Relaxed point defects in W3O8Zn3 (R-3m)

Each is one defect in a periodic cell, named by the atoms that it adds and removes. Nearby atoms may have rearranged, and its site needn't be the most stable one. Unless it was free, the lattice is the bulk crystal's, which may come from another functional.

One interstitial W atom (O48W19Zn18, charge -3, atomic moments summing to 2.5 μB), loosely relaxed in r2SCAN:
85
Lattice="-8.6363 -4.9862 0 -8.6363 4.9862 0 -2.8788 -1.6621 -12.9343" pbc="T T T"
Zn -18.638 -2.43 -12.839
Zn -6.655 -3.592 -12.497
W -12.609 2.5 -11.95
Zn -11.608 0.008 -11.173
Zn -5.874 0.059 -11.196
Zn -8.63 -4.933 -11.078
O -11.55 -3.306 -10.553
O -5.753 -3.308 -10.56
O -8.698 1.724 -10.546
O -4.276 -0.904 -10.199
O -10.123 -5.787 -10.057
O -14.447 -3.266 -10.108
O -8.676 -3.236 -10.07
O -13.033 -0.818 -10.072
O -10.129 -0.805 -10.127
O -7.285 -0.815 -10.09
O -11.595 1.835 -10.136
O -15.822 -0.81 -10.048
W -11.546 -4.755 -9.08
W -16.038 -2.568 -9.081
W -12.837 -2.568 -9.097
W -10.299 -2.556 -9.094
W -7.061 -2.54 -9.065
W -8.692 0.221 -9.104
W -9.933 2.439 -9.051
W -4.548 -2.55 -8.987
W -14.409 0.231 -9.043
O -14.424 -1.638 -7.967
O -8.674 -1.632 -7.984
O -12.974 -4.12 -7.86
O -2.916 -1.621 -7.949
O -10.176 -4.093 -7.823
O -7.164 -4.077 -7.773
O -17.309 -1.701 -7.801
O -11.568 -1.69 -7.834
O -10.095 0.871 -7.848
O -7.295 0.873 -7.836
O -5.813 -1.668 -7.744
O -13.026 0.882 -7.745
Zn -8.667 -4.945 -6.977
Zn -11.528 -0.004 -6.871
Zn -5.809 0.064 -6.881
Zn -14.267 -1.655 -6.027
Zn -8.529 -1.64 -6.038
Zn -11.405 3.332 -6.018
O -2.8 0.085 -5.157
O -9.917 2.422 -5.157
O -7.111 2.417 -5.161
O -12.796 -2.491 -5.076
O -10.038 -2.479 -5.142
O -7.005 -2.474 -5.149
O -17.156 0.011 -5.054
O -8.507 0.042 -5.082
O -14.219 0.075 -5.146
O -12.864 2.48 -5.093
O -11.394 0.001 -4.93
O -5.646 0.02 -4.945
W -10.125 -4.048 -3.932
W -5.632 -1.833 -3.851
W -15.539 0.94 -3.937
W -8.509 3.137 -3.946
W -11.387 -1.834 -3.815
W -12.985 0.939 -3.834
W -9.795 0.926 -3.838
W -7.226 0.931 -3.829
W -4.039 0.932 -3.841
O -8.515 -3.39 -2.968
O -15.762 -0.799 -2.98
O -9.921 4.176 -2.994
O -12.797 -0.801 -2.817
O -9.957 -0.821 -2.812
O -7.039 -0.807 -2.821
O -4.204 -0.799 -2.83
O -11.371 1.652 -2.813
O -5.636 1.657 -2.828
O -11.356 -3.374 -2.367
O -14.313 1.661 -2.394
O -8.517 1.722 -2.382
Zn -8.465 -1.772 -1.713
Zn -14.32 -1.577 -1.704
Zn -11.227 3.419 -1.699
Zn -8.846 2.493 -0.629
Zn -5.989 -3.312 -0.478
Zn -2.376 0.989 -0.481
Zn -8.528 -3.613 -0.029

One interstitial W atom (O48W19Zn18, charge +5, atomic moments summing to 0.9 μB), loosely relaxed in r2SCAN:
85
Lattice="-8.6363 -4.9862 0 -8.6363 4.9862 0 -2.8788 -1.6621 -12.9343" pbc="T T T"
Zn -14.85 1.396 -12.475
Zn -11.351 -4.947 -12.072
Zn -9.958 2.614 -12.07
W -12.569 2.713 -11.809
Zn -11.576 -0.023 -11.1
Zn -5.806 -0.046 -11.101
Zn -17.171 0.056 -11.078
O -11.484 -3.469 -10.638
O -8.742 1.754 -10.639
O -14.346 1.685 -10.55
O -14.408 -3.308 -10.219
O -4.213 -0.984 -10.181
O -10.066 -0.856 -10.219
O -11.592 1.825 -10.181
O -8.618 -3.261 -10.11
O -18.741 -0.853 -10.127
O -15.767 -0.852 -10.11
O -13.031 -0.862 -10.15
O -7.258 -0.888 -10.149
W -16.001 -2.602 -9.161
W -12.813 -2.628 -9.182
W -10.248 -2.588 -9.161
W -8.678 0.184 -9.182
W -7.05 -2.566 -9.079
W -14.38 0.158 -9.079
W -11.485 -4.79 -9.024
W -9.885 2.415 -9.023
W -13.16 2.37 -8.918
O -14.385 -1.707 -8.037
O -8.667 -1.638 -8.036
O -12.957 -4.151 -7.914
O -11.545 -1.728 -7.944
O -15.797 0.848 -7.861
O -10.07 0.82 -7.913
O -7.265 0.832 -7.943
O -11.51 3.322 -7.92
O -10.114 -4.103 -7.85
O -17.243 -1.726 -7.849
O -5.805 -1.696 -7.782
O -13.002 0.8 -7.783
Zn -11.479 -0.09 -6.898
Zn -17.262 0.004 -6.915
Zn -5.813 0.067 -6.898
Zn -14.326 -1.649 -6.082
Zn -8.587 -1.618 -6.081
Zn -11.462 3.351 -5.981
O -12.865 -2.469 -5.058
O -10.047 -2.464 -5.08
O -7.125 -2.48 -5.087
O -14.342 0.049 -5.086
O -8.567 0.059 -5.057
O -2.819 0.097 -5.119
O -12.955 2.488 -5.102
O -9.958 2.489 -5.119
O -7.153 2.497 -5.08
O -17.202 0.037 -4.979
O -11.458 0.009 -4.958
O -5.716 0.038 -4.958
W -10.179 -4.038 -3.883
W -5.71 -1.808 -3.874
W -13.052 0.939 -3.873
W -4.09 0.946 -3.855
W -15.613 0.954 -3.873
W -9.859 0.963 -3.855
W -8.581 3.17 -3.884
W -11.442 -1.828 -3.84
W -7.299 0.97 -3.84
O -4.299 -0.79 -2.869
O -11.466 1.651 -2.869
O -8.576 -3.412 -2.797
O -7.029 -0.758 -2.798
O -15.875 -0.741 -2.796
O -12.803 -0.729 -2.799
O -10.119 -0.736 -2.78
O -5.692 1.57 -2.78
O -9.966 4.214 -2.835
O -14.293 1.716 -2.384
O -11.428 -3.338 -2.347
O -8.602 1.738 -2.349
Zn -14.33 -1.638 -2.197
Zn -8.581 -1.626 -2.197
Zn -11.46 3.352 -1.926
Zn -2.249 0.975 -0.629
Zn -8.916 2.548 -0.631
Zn -13.952 1.916 -0.543

One interstitial O atom (O49W18Zn18, charge +2), loosely relaxed in r2SCAN:
85
Lattice="-8.6363 -4.9862 0 -8.6363 4.9862 0 -2.8788 -1.6621 -12.9343" pbc="T T T"
Zn -6.891 -3.822 -12.789
Zn -11.818 -3.504 -12.405
Zn -9.012 1.926 -12.391
O -6.424 -2.975 -11.141
Zn -11.415 0.043 -11.072
Zn -5.699 0.027 -11.082
Zn -17.218 -0.016 -11.011
O -13.761 1.372 -10.743
O -11.501 -3.329 -10.512
O -8.625 1.702 -10.517
O -8.658 -3.242 -10.089
O -15.691 -0.851 -10.093
O -4.215 -0.85 -10.061
O -18.709 -0.842 -10.054
O -7.225 -0.783 -10.059
O -14.342 -3.261 -10.048
O -12.884 -0.875 -10.03
O -9.996 -0.831 -10.022
O -11.415 1.729 -10
W -7.039 -2.516 -9.176
W -14.266 0.154 -9.116
W -13.027 2.4 -9.08
W -11.48 -4.799 -9.02
W -15.937 -2.572 -9.042
W -12.759 -2.611 -9.002
W -10.225 -2.567 -9.034
W -8.618 0.225 -9.015
W -9.852 2.444 -8.989
O -7.101 -4.094 -7.971
O -8.582 -1.657 -7.956
O -5.737 -1.732 -7.895
O -14.358 -1.635 -7.945
O -2.852 -1.637 -7.916
O -12.871 -4.153 -7.766
O -10.064 -4.113 -7.808
O -17.181 -1.67 -7.789
O -11.484 -1.713 -7.769
O -12.976 0.875 -7.805
O -7.192 0.876 -7.8
O -9.982 0.897 -7.749
Zn -8.533 -4.919 -6.915
Zn -5.738 -0.051 -6.895
Zn -11.486 0.016 -6.896
Zn -14.414 -1.678 -6.009
Zn -8.65 -1.662 -6.014
Zn -2.892 -1.652 -5.971
O -12.935 -2.516 -5.077
O -10.143 -2.515 -5.105
O -7.165 -2.514 -5.11
O -4.392 -2.508 -5.088
O -8.645 0.048 -5.096
O -14.42 0.053 -5.127
O -2.914 0.058 -5.07
O -10.049 2.456 -5.084
O -7.256 2.464 -5.08
O -8.669 -4.988 -4.975
O -11.516 -0.002 -4.961
O -5.779 -0.001 -4.947
W -7.063 -4.062 -3.885
W -10.253 -4.048 -3.859
W -11.527 -1.839 -3.858
W -13.141 0.906 -3.885
W -8.662 3.142 -3.858
W -5.791 -1.844 -3.838
W -9.924 0.898 -3.844
W -7.376 0.914 -3.849
W -4.191 0.938 -3.83
O -8.657 -3.378 -2.858
O -15.915 -0.797 -2.87
O -11.533 1.576 -2.874
O -12.924 -0.796 -2.828
O -10.132 -0.809 -2.833
O -7.182 -0.804 -2.83
O -4.41 -0.794 -2.841
O -1.415 -0.808 -2.838
O -5.784 1.626 -2.8
O -11.516 -3.314 -2.357
O -14.424 1.612 -2.376
O -8.643 1.694 -2.356
Zn -11.551 3.292 -1.952
Zn -14.432 -1.625 -1.881
Zn -8.648 -1.679 -1.82
Zn -11.182 -3.11 -0.477
Zn -14.205 1.015 -0.543
Zn -8.283 1.857 -0.482

One interstitial O atom (O49W18Zn18, charge -2), loosely relaxed in r2SCAN:
85
Lattice="-8.6363 -4.9862 0 -8.6363 4.9862 0 -2.8788 -1.6621 -12.9343" pbc="T T T"
Zn -11.246 -4.587 -12.616
Zn -18.265 -2.444 -12.642
Zn -14.336 1.684 -12.435
Zn -5.743 -0.068 -11.184
Zn -11.564 0.038 -11.182
Zn -17.245 0.012 -11.079
O -11.513 -3.419 -10.58
O -8.707 1.697 -10.576
O -14.391 1.657 -10.532
O -14.413 -3.323 -10.143
O -8.631 -3.282 -10.083
O -18.758 -0.864 -10.082
O -15.791 -0.855 -10.084
O -13.009 -0.86 -10.103
O -10.079 -0.857 -10.142
O -7.241 -0.874 -10.104
O -4.287 -0.875 -10.013
O -11.532 1.702 -10.014
W -16.009 -2.611 -9.115
W -12.816 -2.623 -9.13
W -10.259 -2.594 -9.116
W -7.039 -2.581 -9.061
W -14.385 0.172 -9.06
W -8.672 0.175 -9.129
W -11.524 -4.808 -9.047
W -13.116 2.393 -9.027
W -9.917 2.385 -9.048
O -14.396 -1.692 -7.988
O -8.658 -1.66 -7.987
O -11.54 -1.726 -7.88
O -7.257 0.83 -7.879
O -11.52 3.314 -7.93
O -12.929 -4.12 -7.823
O -10.125 -4.117 -7.832
O -17.259 -1.732 -7.831
O -5.782 -1.722 -7.79
O -15.794 0.847 -7.825
O -13.011 0.829 -7.79
O -10.027 0.824 -7.822
Zn -17.28 -0.009 -6.946
Zn -11.509 -0.046 -6.905
Zn -5.786 0.016 -6.905
Zn -14.362 -1.687 -6.034
Zn -8.639 -1.624 -6.034
Zn -11.504 3.327 -6.003
O -7.135 -2.498 -5.152
O -14.366 0.053 -5.151
O -12.891 -2.501 -5.063
O -10.123 -2.493 -5.12
O -8.61 0.057 -5.06
O -2.89 0.063 -5.112
O -10.024 2.449 -5.111
O -7.221 2.45 -5.119
O -12.988 2.471 -5.117
O -17.263 0.004 -5.017
O -11.49 -0.009 -4.952
O -5.755 0.022 -4.952
W -10.229 -4.054 -3.894
W -5.761 -1.84 -3.88
W -15.669 0.924 -3.913
W -13.109 0.912 -3.879
W -8.625 3.141 -3.894
W -11.477 -1.845 -3.813
W -9.889 0.927 -3.824
W -4.141 0.941 -3.827
W -7.334 0.954 -3.81
O -8.616 -3.371 -2.927
O -15.861 -0.793 -2.927
O -4.358 -0.813 -2.856
O -1.392 -0.803 -2.858
O -11.518 1.616 -2.856
O -12.906 -0.795 -2.838
O -10.072 -0.811 -2.8
O -7.138 -0.809 -2.838
O -5.737 1.654 -2.799
O -11.44 -3.368 -2.366
O -14.394 1.66 -2.406
O -8.636 1.753 -2.36
Zn -2.905 -1.677 -1.859
Zn -8.587 -1.706 -1.765
Zn -14.402 -1.601 -1.759
Zn -5.809 -3.35 -0.501
Zn -1.885 0.779 -0.297
Zn -8.906 2.918 -0.324
O -8.636 4.979 -0.004

One interstitial O atom (O49W18Zn18, charge -4), loosely relaxed in r2SCAN:
85
Lattice="-8.6363 -4.9862 0 -8.6363 4.9862 0 -2.8788 -1.6621 -12.9343" pbc="T T T"
Zn -10.91 -4.711 -12.815
Zn -18.187 -2.106 -12.829
Zn -14.819 1.387 -12.511
Zn -5.823 -0.068 -11.209
Zn -11.599 -0.023 -11.213
Zn -17.416 -0.086 -11.114
O -14.452 1.622 -10.567
O -11.576 -3.42 -10.527
O -8.745 1.65 -10.525
O -14.472 -3.356 -10.096
O -8.71 -3.341 -10.067
O -15.883 -0.893 -10.066
O -13.062 -0.898 -10.092
O -10.138 -0.888 -10.096
O -7.305 -0.897 -10.089
O -18.833 -0.905 -9.979
O -4.352 -0.896 -9.992
O -11.584 1.659 -9.993
W -16.074 -2.648 -9.08
W -12.866 -2.64 -9.098
W -10.326 -2.632 -9.081
W -7.103 -2.625 -9.086
W -14.457 0.139 -9.085
W -8.716 0.145 -9.096
W -11.596 -4.832 -9.019
W -9.979 2.338 -9.019
W -13.183 2.357 -9.048
O -14.456 -1.7 -7.978
O -8.696 -1.705 -7.978
O -11.596 3.273 -7.911
O -12.989 -4.139 -7.786
O -10.19 -4.148 -7.789
O -17.32 -1.772 -7.788
O -5.848 -1.765 -7.802
O -11.601 -1.742 -7.838
O -15.842 0.821 -7.827
O -13.086 0.797 -7.802
O -10.077 0.786 -7.785
O -7.306 0.79 -7.836
Zn -17.321 -0.032 -6.951
Zn -11.584 -0.048 -6.901
Zn -5.828 -0.041 -6.901
Zn -14.322 -1.627 -6.039
Zn -8.567 -1.621 -6.039
Zn -11.465 3.349 -5.992
O -10.074 -2.455 -5.154
O -2.83 0.102 -5.151
O -9.959 2.479 -5.151
O -7.16 2.471 -5.153
O -12.844 -2.458 -5.101
O -7.064 -2.466 -5.136
O -14.302 0.097 -5.137
O -8.548 0.074 -5.101
O -12.944 2.497 -5.112
O -17.19 0.044 -5.032
O -11.453 0.036 -4.964
O -5.694 0.032 -4.963
W -10.165 -4.011 -3.924
W -5.693 -1.804 -3.856
W -15.609 0.957 -3.893
W -13.043 0.954 -3.856
W -9.828 0.96 -3.86
W -4.08 0.976 -3.861
W -8.553 3.168 -3.923
W -11.434 -1.807 -3.844
W -7.281 0.97 -3.843
O -9.953 4.222 -2.959
O -8.566 -3.326 -2.946
O -15.797 -0.775 -2.946
O -4.269 -0.775 -2.872
O -11.439 1.672 -2.873
O -12.844 -0.772 -2.849
O -10.011 -0.78 -2.841
O -7.088 -0.77 -2.848
O -5.678 1.686 -2.841
O -11.403 -3.32 -2.421
O -14.334 1.694 -2.378
O -8.576 1.753 -2.417
Zn -11.374 3.404 -1.83
Zn -14.326 -1.604 -1.728
Zn -8.55 -1.642 -1.727
Zn -13.927 1.911 -0.434
Zn -1.959 0.45 -0.117
Zn -9.224 3.053 -0.134
O -8.634 -4.983 -0.017

One interstitial O atom (O49W18Zn18, charge -1, atomic moments summing to 0.7 μB), loosely relaxed in r2SCAN:
85
Lattice="-8.6363 -4.9862 0 -8.6363 4.9862 0 -2.8788 -1.6621 -12.9343" pbc="T T T"
Zn -11.347 -4.541 -12.465
Zn -18.274 -2.554 -12.474
Zn -13.99 1.87 -12.42
Zn -5.707 -0.068 -11.173
Zn -11.544 0.066 -11.17
Zn -17.281 -0.012 -11.096
O -11.514 -3.435 -10.605
O -14.361 1.673 -10.556
O -8.727 1.709 -10.6
O -14.404 -3.315 -10.164
O -10.067 -0.855 -10.164
O -8.63 -3.289 -10.111
O -18.771 -0.871 -10.057
O -15.795 -0.852 -10.111
O -13.004 -0.855 -10.135
O -7.234 -0.872 -10.138
O -4.275 -0.878 -10.021
O -11.529 1.712 -10.021
W -16.007 -2.603 -9.137
W -12.811 -2.619 -9.145
W -10.251 -2.598 -9.136
W -7.034 -2.576 -9.09
W -14.378 0.174 -9.089
W -8.666 0.174 -9.145
W -11.527 -4.803 -9.04
W -13.121 2.39 -9.023
W -9.918 2.383 -9.038
O -14.393 -1.688 -8.009
O -8.653 -1.66 -8.009
O -11.534 -1.717 -7.905
O -15.791 0.849 -7.859
O -7.248 0.831 -7.905
O -11.522 3.316 -7.912
O -12.936 -4.107 -7.828
O -10.123 -4.104 -7.832
O -17.246 -1.738 -7.833
O -5.789 -1.717 -7.801
O -13.011 0.821 -7.8
O -10.018 0.813 -7.829
Zn -17.268 -0.003 -6.963
Zn -11.508 -0.049 -6.895
Zn -5.791 0.02 -6.896
Zn -14.357 -1.69 -6.046
Zn -2.881 -1.664 -5.978
Zn -8.641 -1.62 -6.046
O -10.131 -2.481 -5.111
O -7.137 -2.49 -5.141
O -4.358 -2.517 -5.083
O -14.36 0.048 -5.141
O -2.902 0.07 -5.108
O -10.026 2.437 -5.109
O -7.213 2.438 -5.112
O -12.901 -2.499 -5.035
O -17.263 0.001 -5.03
O -8.615 0.048 -5.037
O -11.495 -0.006 -4.932
O -5.757 0.019 -4.933
W -10.228 -4.053 -3.904
W -5.77 -1.842 -3.853
W -15.665 0.926 -3.919
W -13.117 0.909 -3.852
W -8.623 3.134 -3.901
W -11.482 -1.841 -3.796
W -9.895 0.932 -3.804
W -7.338 0.949 -3.795
W -4.145 0.934 -3.805
O -8.619 -3.381 -2.92
O -15.873 -0.791 -2.92
O -10.015 4.189 -2.883
O -12.915 -0.796 -2.803
O -10.081 -0.812 -2.777
O -7.145 -0.815 -2.805
O -4.355 -0.816 -2.83
O -11.519 1.62 -2.831
O -5.745 1.646 -2.777
O -5.788 -3.342 -2.387
O -11.421 -3.378 -2.343
O -8.634 1.767 -2.334
Zn -8.604 -1.735 -1.771
Zn -2.869 -1.657 -1.847
Zn -14.44 -1.601 -1.769
Zn -6.159 -3.544 -0.524
Zn -1.868 0.881 -0.468
Zn -8.8 2.875 -0.475
O -17.268 -0.001 -0.002

One interstitial O atom (O49W18Zn18, charge -3, atomic moments summing to 0.6 μB), loosely relaxed in r2SCAN:
85
Lattice="-8.6363 -4.9862 0 -8.6363 4.9862 0 -2.8788 -1.6621 -12.9343" pbc="T T T"
Zn -11.011 -4.697 -12.808
Zn -18.215 -2.206 -12.814
Zn -14.773 1.421 -12.484
Zn -5.809 -0.063 -11.17
Zn -11.592 -0.019 -11.17
Zn -17.359 -0.052 -11.092
O -14.449 1.625 -10.559
O -11.562 -3.409 -10.536
O -8.729 1.657 -10.535
O -14.458 -3.346 -10.107
O -8.693 -3.322 -10.074
O -15.858 -0.887 -10.073
O -13.056 -0.892 -10.096
O -10.123 -0.883 -10.108
O -7.296 -0.895 -10.096
O -18.813 -0.894 -10.034
O -4.337 -0.893 -10.009
O -11.574 1.671 -10.01
W -16.056 -2.638 -9.084
W -12.854 -2.636 -9.1
W -10.31 -2.621 -9.084
W -7.093 -2.615 -9.075
W -14.444 0.144 -9.074
W -8.706 0.151 -9.1
W -11.577 -4.828 -9.034
W -13.167 2.366 -9.047
W -9.966 2.354 -9.034
O -14.442 -1.698 -7.977
O -8.688 -1.693 -7.978
O -11.579 3.283 -7.929
O -12.973 -4.142 -7.801
O -10.173 -4.148 -7.806
O -17.311 -1.757 -7.806
O -5.832 -1.756 -7.804
O -11.588 -1.738 -7.846
O -15.836 0.825 -7.825
O -13.07 0.806 -7.804
O -10.07 0.801 -7.801
O -7.296 0.799 -7.846
Zn -17.314 -0.028 -6.934
Zn -11.568 -0.043 -6.904
Zn -5.817 -0.031 -6.904
Zn -14.332 -1.64 -6.037
Zn -8.583 -1.625 -6.037
Zn -11.47 3.347 -6.008
O -12.853 -2.468 -5.094
O -10.08 -2.47 -5.139
O -7.081 -2.475 -5.138
O -14.317 0.087 -5.139
O -8.561 0.07 -5.094
O -2.838 0.088 -5.134
O -12.949 2.494 -5.117
O -9.976 2.48 -5.135
O -7.176 2.473 -5.139
O -17.204 0.035 -5.012
O -11.463 0.027 -4.964
O -5.708 0.027 -4.963
W -10.179 -4.025 -3.908
W -5.706 -1.817 -3.865
W -13.06 0.948 -3.866
W -15.615 0.953 -3.893
W -9.841 0.951 -3.857
W -4.096 0.968 -3.858
W -8.572 3.161 -3.907
W -11.443 -1.816 -3.843
W -7.294 0.967 -3.841
O -8.573 -3.34 -2.932
O -15.812 -0.775 -2.932
O -4.294 -0.782 -2.868
O -11.458 1.653 -2.869
O -9.973 4.21 -2.906
O -12.854 -0.772 -2.845
O -10.025 -0.786 -2.833
O -7.093 -0.778 -2.845
O -5.691 1.677 -2.832
O -11.42 -3.326 -2.411
O -14.336 1.691 -2.378
O -8.588 1.74 -2.406
Zn -11.431 3.37 -1.853
Zn -8.557 -1.651 -1.77
Zn -14.339 -1.606 -1.77
Zn -13.98 1.88 -0.456
Zn -1.934 0.547 -0.129
Zn -9.132 3.034 -0.131
O -17.272 -0.001 -0.009

Zn in place of one W atom (O48W17Zn19, charge -2), loosely relaxed in r2SCAN:
84
Lattice="-8.6363 -4.9862 0 -8.6363 4.9862 0 -2.8788 -1.6621 -12.9343" pbc="T T T"
Zn -14.409 1.369 -12.455
Zn -9.025 1.436 -12.456
Zn -11.525 -3.519 -12.382
Zn -8.688 -4.964 -11.12
Zn -11.567 -0.02 -11.04
Zn -5.748 0.056 -11.049
O -5.782 -3.265 -10.587
O -8.729 1.64 -10.587
O -11.525 -3.343 -10.503
O -14.582 -3.236 -10.151
O -13.137 -0.719 -10.177
O -10.15 -5.847 -10.101
O -8.662 -3.257 -10.087
O -10.053 -0.875 -10.105
O -15.899 -0.801 -10.055
O -7.271 -0.834 -10.115
O -4.272 -0.843 -10.088
O -11.554 1.723 -10.083
W -16.045 -2.574 -9.11
W -7.054 -2.54 -9.083
W -4.507 -2.541 -9.082
Zn -13.083 -2.419 -9.091
W -14.443 0.217 -9.098
W -8.695 0.18 -9.083
W -9.964 2.382 -9.064
W -11.452 -4.774 -9.029
W -10.236 -2.667 -9.044
O -8.659 -1.664 -7.962
O -2.895 -1.654 -7.95
O -12.875 -4.14 -7.929
O -11.5 -1.752 -7.941
O -14.6 -1.554 -7.949
O -10.07 -4.164 -7.758
O -7.175 -4.061 -7.809
O -17.343 -1.736 -7.81
O -5.786 -1.688 -7.82
O -13.042 0.876 -7.838
O -10.07 0.851 -7.812
O -7.291 0.867 -7.84
Zn -11.573 -0.088 -7.002
Zn -5.723 0.079 -6.998
Zn -17.202 -0.044 -6.916
Zn -14.374 -1.676 -6.076
Zn -8.6 -1.685 -6.044
Zn -11.485 3.305 -6.037
O -12.896 -2.531 -5.122
O -10.094 -2.537 -5.128
O -7.128 -2.539 -5.106
O -14.375 0.03 -5.109
O -8.6 0.028 -5.122
O -2.848 0.034 -5.119
O -12.971 2.449 -5.125
O -10.001 2.45 -5.12
O -7.208 2.446 -5.116
O -17.235 -0.019 -4.963
O -11.493 -0.027 -5.007
O -5.73 -0.009 -4.998
W -10.207 -4.073 -3.88
W -11.492 -1.865 -3.889
W -5.726 -1.865 -3.882
W -15.645 0.907 -3.856
W -13.091 0.902 -3.889
W -9.882 0.898 -3.885
W -7.33 0.903 -3.875
W -4.13 0.908 -3.88
W -8.605 3.111 -3.88
O -8.614 -3.386 -2.857
O -15.855 -0.825 -2.858
O -12.888 -0.829 -2.857
O -10.091 -0.831 -2.872
O -7.128 -0.829 -2.858
O -4.324 -0.826 -2.863
O -11.485 1.58 -2.882
O -5.727 1.587 -2.866
O -10.004 4.163 -2.867
O -11.478 -3.333 -2.388
O -8.614 1.642 -2.38
O -14.338 1.658 -2.38
Zn -11.467 3.284 -1.853
Zn -14.374 -1.689 -1.832
Zn -8.616 -1.676 -1.803
Zn -11.224 -3.194 -0.462
Zn -13.866 1.858 -0.48
Zn -8.524 1.974 -0.462

Zn in place of one W atom (O48W17Zn19, charge -1, atomic moments summing to 0.9 μB), loosely relaxed in r2SCAN:
84
Lattice="-8.6363 -4.9862 0 -8.6363 4.9862 0 -2.8788 -1.6621 -12.9343" pbc="T T T"
Zn -8.931 1.42 -12.455
Zn -14.621 1.504 -12.455
Zn -11.805 -3.415 -12.371
Zn -8.643 -4.971 -11.089
Zn -11.534 -0.02 -11.058
Zn -5.735 0.049 -11.053
O -5.769 -3.271 -10.582
O -8.689 1.634 -10.581
O -11.511 -3.345 -10.479
O -13.096 -0.718 -10.172
O -8.629 -3.256 -10.068
O -14.55 -3.244 -10.147
O -18.758 -0.864 -10.085
O -10.016 -0.879 -10.107
O -4.245 -0.852 -10.104
O -15.861 -0.809 -10.057
O -7.239 -0.847 -10.11
O -11.519 1.718 -10.094
W -16.015 -2.578 -9.102
W -10.201 -2.633 -9.059
W -4.477 -2.558 -9.09
W -7.012 -2.549 -9.063
Zn -13.075 -2.406 -9.088
W -14.412 0.212 -9.095
W -8.656 0.175 -9.079
W -9.93 2.367 -9.062
W -11.454 -4.805 -9.047
O -11.439 -1.759 -7.952
O -8.634 -1.674 -7.964
O -11.503 3.327 -7.963
O -12.831 -4.168 -7.947
O -14.559 -1.563 -7.944
O -10.053 -4.164 -7.801
O -7.149 -4.073 -7.806
O -17.316 -1.736 -7.814
O -5.738 -1.686 -7.821
O -10.041 0.836 -7.815
O -13.008 0.87 -7.841
O -7.258 0.864 -7.837
Zn -11.548 -0.082 -6.988
Zn -5.701 0.076 -6.987
Zn -17.199 -0.039 -6.914
Zn -14.397 -1.667 -6.057
Zn -8.618 -1.684 -6.037
Zn -11.499 3.307 -6.034
O -12.907 -2.531 -5.129
O -10.11 -2.536 -5.126
O -7.147 -2.54 -5.109
O -14.393 0.036 -5.104
O -8.625 0.032 -5.125
O -2.865 0.037 -5.12
O -12.991 2.45 -5.13
O -10.019 2.453 -5.114
O -7.232 2.452 -5.115
O -17.254 -0.017 -4.96
O -11.512 -0.022 -5.007
O -5.744 -0.008 -5.006
W -10.227 -4.073 -3.876
W -11.51 -1.862 -3.889
W -5.747 -1.862 -3.887
W -15.665 0.91 -3.853
W -13.108 0.91 -3.885
W -9.905 0.901 -3.881
W -7.351 0.903 -3.884
W -4.15 0.91 -3.881
W -8.624 3.116 -3.871
O -15.872 -0.822 -2.851
O -12.905 -0.823 -2.859
O -10.114 -0.825 -2.871
O -7.148 -0.828 -2.855
O -4.355 -0.818 -2.873
O -11.505 1.589 -2.875
O -5.749 1.587 -2.873
O -10.028 4.163 -2.855
O -8.632 -3.383 -2.848
O -11.5 -3.328 -2.385
O -8.621 1.636 -2.381
O -14.363 1.663 -2.377
Zn -11.513 3.302 -1.861
Zn -14.385 -1.692 -1.849
Zn -8.642 -1.667 -1.812
Zn -11.208 -3.152 -0.476
Zn -5.438 -3.125 -0.484
Zn -8.322 1.773 -0.475

Zn in place of one O atom (O47W18Zn19, charge +4), loosely relaxed in r2SCAN:
84
Lattice="-8.6363 -4.9862 0 -8.6363 4.9862 0 -2.8788 -1.6621 -12.9343" pbc="T T T"
Zn -11.801 -3.563 -12.482
Zn -8.987 1.534 -12.483
Zn -6.107 -3.523 -12.36
Zn -11.516 -0.062 -11.163
Zn -5.817 0.034 -11.163
Zn -8.579 -4.95 -11.143
O -11.532 -3.469 -10.529
O -5.696 -3.282 -10.503
O -8.776 1.727 -10.531
O -10.109 -5.832 -10.179
O -4.309 -0.853 -10.156
O -11.534 1.688 -10.158
O -14.439 -3.26 -10.063
O -8.592 -3.26 -10.053
O -12.985 -0.888 -10.066
O -10.046 -0.894 -10.061
O -15.759 -0.819 -10.052
O -7.267 -0.822 -10.067
W -11.534 -5.001 -9.082
W -16.008 -2.591 -9.103
W -12.789 -2.589 -9.088
W -10.248 -2.588 -9.101
W -7.028 -2.583 -9.057
W -4.339 -2.504 -9.062
W -14.39 0.201 -9.055
W -8.64 0.202 -9.087
W -10.1 2.489 -9.08
O -14.404 -1.675 -8.015
O -8.656 -1.656 -8.014
O -12.946 -4.135 -7.898
O -10.099 -4.14 -7.918
O -17.275 -1.683 -7.917
O -5.777 -1.678 -7.866
O -12.98 0.83 -7.863
O -10.058 0.836 -7.895
O -7.119 -4.106 -7.813
O -11.519 -1.757 -7.848
O -7.285 0.882 -7.846
Zn -8.625 -4.975 -6.941
Zn -11.502 -0.048 -6.925
Zn -5.798 0.041 -6.928
Zn -2.959 -1.68 -6.736
Zn -14.385 -1.656 -6.071
Zn -8.626 -1.659 -6.071
O -12.895 -2.499 -5.175
O -10.124 -2.5 -5.186
O -7.149 -2.527 -5.177
O -4.342 -2.507 -5.24
O -14.397 0.057 -5.178
O -8.607 0.051 -5.173
O -2.875 0.052 -5.23
O -10.021 2.466 -5.226
O -7.221 2.45 -5.184
O -17.26 0.003 -5.022
O -11.5 0.001 -5.012
O -5.749 0.009 -5.013
Zn -11.492 3.33 -4.185
W -10.212 -4.011 -3.944
W -5.794 -1.851 -3.936
W -11.506 -1.826 -3.923
W -15.678 0.918 -3.922
W -13.133 0.89 -3.936
W -9.868 0.889 -3.926
W -7.332 0.918 -3.92
W -4.164 0.977 -3.928
W -8.575 3.127 -3.942
O -8.645 -3.375 -2.917
O -15.879 -0.815 -2.916
O -12.914 -0.784 -2.894
O -10.104 -0.787 -2.901
O -7.133 -0.823 -2.892
O -4.302 -0.83 -2.938
O -5.728 1.611 -2.9
O -11.504 1.67 -2.935
O -10.067 4.157 -2.923
O -11.491 -3.295 -2.443
O -14.387 1.663 -2.445
O -8.596 1.663 -2.439
Zn -14.394 -1.658 -1.88
Zn -8.632 -1.669 -1.88
Zn -2.853 -1.647 -1.659
Zn -5.501 -3.176 -0.548
Zn -11.259 -3.096 -0.547
Zn -8.312 1.774 -0.545
